Relaxed surfaces of ZrMoN (P4/nmm)

Miller indices refer to the conventional cell with roughly a = 3.2 Å, c = 7.7 Å. A slab's termination, or an adsorbate's site, needn't be the most stable one. Unless it was free, the lattice is the bulk crystal's, which may come from another functional.

A (001) slab (4 Mo, 4 N and 4 Zr atoms), relaxed in PBEsol:
12
Lattice="3.1983 0 0 0 3.1983 0 0 0 28.3487" pbc="T T F"
N 0.8 0.8 7.462
Zr 2.399 2.399 7.712
Mo 0.8 0.8 9.648
Mo 2.399 2.399 10.96
Zr 0.8 0.8 12.981
N 2.399 2.399 13.119
N 0.8 0.8 15.229
Zr 2.399 2.399 15.368
Mo 0.8 0.8 17.389
Mo 2.399 2.399 18.701
Zr 0.8 0.8 20.636
N 2.399 2.399 20.886
